Relaxed crystal structures

LaAg5In (Pnma), relaxed in r2SCAN:
{"group": "Pnma", "cell": {"a": 9.098, "b": 5.633, "c": 11.42}, "sites": [["La", "4c", 0.2396, 0.25, 0.0591], ["Ag", "4c", 0.0923, 0.25, 0.5176], ["Ag", "4c", 0.1801, 0.25, 0.7573], ["Ag", "4c", 0.431, 0.25, 0.589], ["Ag", "8d", 0.0676, 0.0055, 0.3062], ["In", "4c", 0.3561, 0.25, 0.3541]]}

Au4Cd2In (I4/mmm), relaxed in r2SCAN:
{"group": "I4/mmm", "cell": {"a": 3.604, "c": 20.676}, "sites": [["In", "2a", 0, 0, 0], ["Au", "4e", 0, 0, 0.4272], ["Cd", "4e", 0, 0, 0.1478], ["Au", "4e", 0, 0, 0.2866]]}

Ca2Au14In5 (R3), relaxed in r2SCAN:
{"group": "R3", "cell": {"a": 14.738, "c": 13.615}, "sites": [["Ca", "3a", 0, 0, 0.875], ["Ca", "9b", 0.2903, 0.8664, 0.8503], ["In", "9b", 0.7139, 0.1562, 0.8596], ["In", "3a", 0, 0, 0.1458], ["In", "9b", 0.2823, 0.8578, 0.0981], ["In", "9b", 0.7146, 0.1275, 0.1146], ["Au", "3a", 0, 0, 0.5016], ["Au", "9b", 0.261, 0.8692, 0.476], ["Au", "9b", 0.6914, 0.1595, 0.4791], ["Au", "9b", 0.1569, 0.9313, -0.0287], ["Au", "9b", 0.4103, 0.7978, -0.0002], ["Au", "9b", 0.7269, 0.626, -0.0105], ["Au", "9b", -0.0102, 0.4985, -0.0594], ["Au", "9b", 0.2901, 0.3696, 0.0133], ["Au", "9b", 0.6042, 0.2088, 0.0114], ["Au", "9b", 0.8459, 0.062, -0.0373]]}

NaAu4In2 (I4/mmm), relaxed in MS2:
{"group": "I4/mmm", "cell": {"a": 6.969, "c": 5.736}, "sites": [["Na", "2a", 0, 0, 0], ["In", "4d", 0, 0.5, 0.25], ["Au", "8h", 0.3004, 0.3004, 0]]}

NaAu4In2 (I4/mmm), relaxed in r2SCAN:
{"group": "I4/mmm", "cell": {"a": 7.005, "c": 5.827}, "sites": [["Na", "2a", 0, 0, 0], ["In", "4d", 0, 0.5, 0.25], ["Au", "8h", 0.2995, 0.2995, 0]]}

Mg3Au15Zn7In3 (R3), relaxed in r2SCAN:
{"group": "R3", "cell": {"a": 12.175, "c": 11.211}, "sites": [["Au", "3a", 0, 0, 0], ["Mg", "9b", 0.2918, 0.8526, 0.0408], ["In", "9b", 0.7254, 0.1443, 0.0417], ["Zn", "3a", 0, 0, 0.5115], ["Zn", "9b", 0.2906, 0.8636, 0.5416], ["Zn", "9b", 0.7095, 0.1423, 0.5422], ["Au", "3a", 0, 0, 0.2648], ["Au", "9b", 0.277, 0.8578, 0.2908], ["Au", "9b", 0.7298, 0.1432, 0.294], ["Au", "3a", 0, 0, 0.7505], ["Au", "9b", 0.3031, 0.8628, 0.7909], ["Au", "9b", 0.7133, 0.1417, 0.7905]]}

CaAu4ZnIn (I-4m2), relaxed in MS2:
{"group": "I-4m2", "cell": {"a": 7.01, "c": 5.398}, "sites": [["Ca", "2a", 0, 0, 0], ["Zn", "2c", 0, 0.5, 0.25], ["In", "2d", 0, 0.5, 0.75], ["Au", "8g", 0.3018, 0.3018, 0]]}

KAu4In2 (I4/mmm), relaxed in r2SCAN:
{"group": "I4/mmm", "cell": {"a": 7.169, "c": 5.87}, "sites": [["K", "2a", 0, 0, 0], ["In", "4d", 0, 0.5, 0.25], ["Au", "8h", 0.306, 0.306, 0]]}

CaAu4ZnIn (I-4m2), relaxed in r2SCAN:
{"group": "I-4m2", "cell": {"a": 7.046, "c": 5.474}, "sites": [["Ca", "2a", 0, 0, 0], ["Zn", "2c", 0, 0.5, 0.25], ["In", "2d", 0, 0.5, 0.75], ["Au", "8g", 0.3006, 0.3006, 0]]}

Li3Au28Zn18In7 (R3), relaxed in r2SCAN:
{"group": "R3", "cell": {"a": 18.991, "c": 9.093}, "sites": [["In", "3a", 0, 0, 0.845], ["In", "9b", 0.2835, 0.8564, 0.8439], ["In", "9b", 0.7123, 0.139, 0.8432], ["Zn", "9b", 0.0196, 0.1045, 0.3805], ["Zn", "9b", 0.3037, 0.9586, 0.3723], ["Li", "9b", 0.594, 0.8235, 0.3742], ["Zn", "9b", 0.8762, 0.6764, 0.3815], ["Zn", "9b", 0.1652, 0.5312, 0.3738], ["Zn", "9b", 0.4493, 0.3918, 0.3587], ["Zn", "9b", 0.7358, 0.2496, 0.3754], ["Au", "3a", 0, 0, 0.1624], ["Au", "9b", 0.285, 0.8568, 0.1564], ["Au", "9b", 0.7209, 0.1488, 0.1573], ["Au", "9b", 0.1631, 0.1348, 0.2643], ["Au", "9b", 0.4494, 0.9906, 0.2653], ["Au", "9b", 0.7376, 0.8502, 0.2687], ["Au", "9b", 0.0154, 0.7065, 0.2537], ["Au", "9b", 0.3094, 0.5625, 0.2696], ["Au", "9b", 0.5918, 0.4193, 0.2647], ["Au", "9b", 0.8811, 0.2814, 0.2667]]}

LiAu14Zn10In3 (R3), relaxed in r2SCAN:
{"group": "R3", "cell": {"a": 7.164, "c": 63.606}, "sites": [["Li", "3a", 0, 0, -0.0002], ["Li", "3a", 0, 0, 0.7117], ["Zn", "3a", 0, 0, 0.4251], ["In", "3a", 0, 0, 0.1378], ["In", "3a", 0, 0, 0.8577], ["In", "3a", 0, 0, 0.5756], ["Zn", "3a", 0, 0, 0.2885], ["Zn", "9b", 0.2969, 0.9092, 0.0278], ["Zn", "9b", 0.9541, 0.2386, 0.0715], ["Zn", "9b", 0.6184, 0.5692, 0.1168], ["In", "9b", 0.2731, 0.8985, 0.1711], ["Zn", "9b", 0.9564, 0.2427, 0.2245], ["Zn", "9b", 0.6256, 0.5678, 0.2717], ["Zn", "9b", 0.3016, 0.9087, 0.3175], ["Au", "3a", 0, 0, 0.0416], ["Au", "3a", 0, 0, 0.7535], ["Au", "3a", 0, 0, 0.4684], ["Au", "3a", 0, 0, 0.1957], ["Au", "3a", 0, 0, 0.9072], ["Au", "3a", 0, 0, 0.6203], ["Au", "3a", 0, 0, 0.3301], ["Au", "9b", 0.7003, 0.095, 0.0144], ["Au", "9b", 0.3654, 0.4367, 0.059], ["Au", "9b", 0.0335, 0.7679, 0.1028], ["Au", "9b", 0.6928, 0.1122, 0.1497], ["Au", "9b", 0.3637, 0.4322, 0.2073], ["Au", "9b", 0.0274, 0.7721, 0.2561], ["Au", "9b", 0.7031, 0.0984, 0.3022]]}

LiAu14Zn10In3 (P1), relaxed in r2SCAN:
{"group": "P1", "cell": {"a": 7.172, "b": 7.156, "c": 21.51, "alpha": 89.98, "beta": 80.39, "gamma": 119.97}, "sites": [["Li", "1a", 0, -0.0014, -0.0015], ["Li", "1a", 0.5768, 0.2876, 0.1339], ["In", "1a", 0.1475, 0.5728, 0.2766], ["In", "1a", 0.7131, 0.8609, 0.4221], ["In", "1a", 0.2918, 0.1576, 0.569], ["In", "1a", 0.8584, 0.4273, 0.7192], ["In", "1a", 0.4264, 0.7098, 0.86], ["In", "1a", 0.9371, 0.7245, 0.512], ["Zn", "1a", 0.2414, 0.8842, 0.0822], ["Zn", "1a", 0.0307, 0.3533, 0.0822], ["Zn", "1a", 0.5628, 0.6749, 0.0823], ["Zn", "1a", 0.8123, 0.1676, 0.2151], ["Zn", "1a", 0.6151, 0.6414, 0.2155], ["Zn", "1a", 0.1409, 0.9711, 0.2155], ["Zn", "1a", 0.3798, 0.44, 0.3572], ["Zn", "1a", 0.2009, 0.9403, 0.3593], ["Zn", "1a", 0.7054, 0.2609, 0.3579], ["Zn", "1a", 0.7601, 0.2286, 0.5083], ["Zn", "1a", 0.2706, 0.5508, 0.5108], ["Zn", "1a", 0.5208, 0.0191, 0.6612], ["Zn", "1a", 0.3231, 0.5059, 0.6577], ["Zn", "1a", 0.8336, 0.8348, 0.6563], ["Zn", "1a", 0.0882, 0.2919, 0.8048], ["Zn", "1a", 0.899, 0.789, 0.8052], ["Zn", "1a", 0.4043, 0.1097, 0.8045], ["Zn", "1a", 0.6641, 0.5843, 0.9487], ["Zn", "1a", 0.4626, 0.0743, 0.9487], ["Zn", "1a", 0.9749, 0.3852, 0.949], ["Au", "1a", 0.6725, 0.0803, 0.04], ["Au", "1a", 0.8782, 0.5899, 0.0401], ["Au", "1a", 0.3675, 0.2851, 0.04], ["Au", "1a", 0.917, 0.9567, 0.1249], ["Au", "1a", 0.2505, 0.3697, 0.1738], ["Au", "1a", 0.4548, 0.8786, 0.1736], ["Au", "1a", 0.9453, 0.5739, 0.1738], ["Au", "1a", 0.491, 0.2438, 0.2632], ["Au", "1a", 0.8136, 0.6661, 0.3141], ["Au", "1a", 0.0186, 0.1438, 0.3137], ["Au", "1a", 0.5386, 0.8724, 0.3126], ["Au", "1a", 0.0651, 0.5301, 0.4125], ["Au", "1a", 0.3912, 0.9618, 0.458], ["Au", "1a", 0.5788, 0.4292, 0.4548], ["Au", "1a", 0.1034, 0.1673, 0.4585], ["Au", "1a", 0.6098, 0.8263, 0.5644], ["Au", "1a", 0.9512, 0.2426, 0.6059], ["Au", "1a", 0.1586, 0.7304, 0.613], ["Au", "1a", 0.6581, 0.4343, 0.6171], ["Au", "1a", 0.1896, 0.0933, 0.7088], ["Au", "1a", 0.5198, 0.515, 0.7537], ["Au", "1a", 0.7319, 0.0044, 0.7557], ["Au", "1a", 0.2409, 0.7264, 0.7558], ["Au", "1a", 0.764, 0.3797, 0.8546], ["Au", "1a", 0.0917, 0.8024, 0.9017], ["Au", "1a", 0.2922, 0.2838, 0.9017], ["Au", "1a", 0.8094, 0.0046, 0.9018], ["Au", "1a", 0.3388, 0.667, 0.9928]]}

LiAu14Zn10In3 (P63/mmc), relaxed in r2SCAN:
{"group": "P6_3/mmc", "cell": {"a": 4.419, "c": 56.3}, "sites": [["Li", "2a", 0, 0, 0], ["Au", "4f", "1/3", "2/3", 0.0165], ["Zn", "4f", "2/3", "1/3", 0.0309], ["Au", "4e", 0, 0, 0.049], ["Zn", "4f", "1/3", "2/3", 0.0645], ["Au", "4f", "2/3", "1/3", 0.0791], ["In", "4e", 0, 0, 0.1038], ["Au", "4f", "2/3", "1/3", 0.1292], ["Zn", "4f", "1/3", "2/3", 0.147], ["Au", "4e", 0, 0, 0.1577], ["Zn", "4f", "2/3", "1/3", 0.177], ["Au", "4f", "1/3", "2/3", 0.1964], ["Zn", "4e", 0, 0, 0.207], ["Au", "4f", "2/3", "1/3", 0.225], ["In", "2c", "1/3", "2/3", 0.25]]}
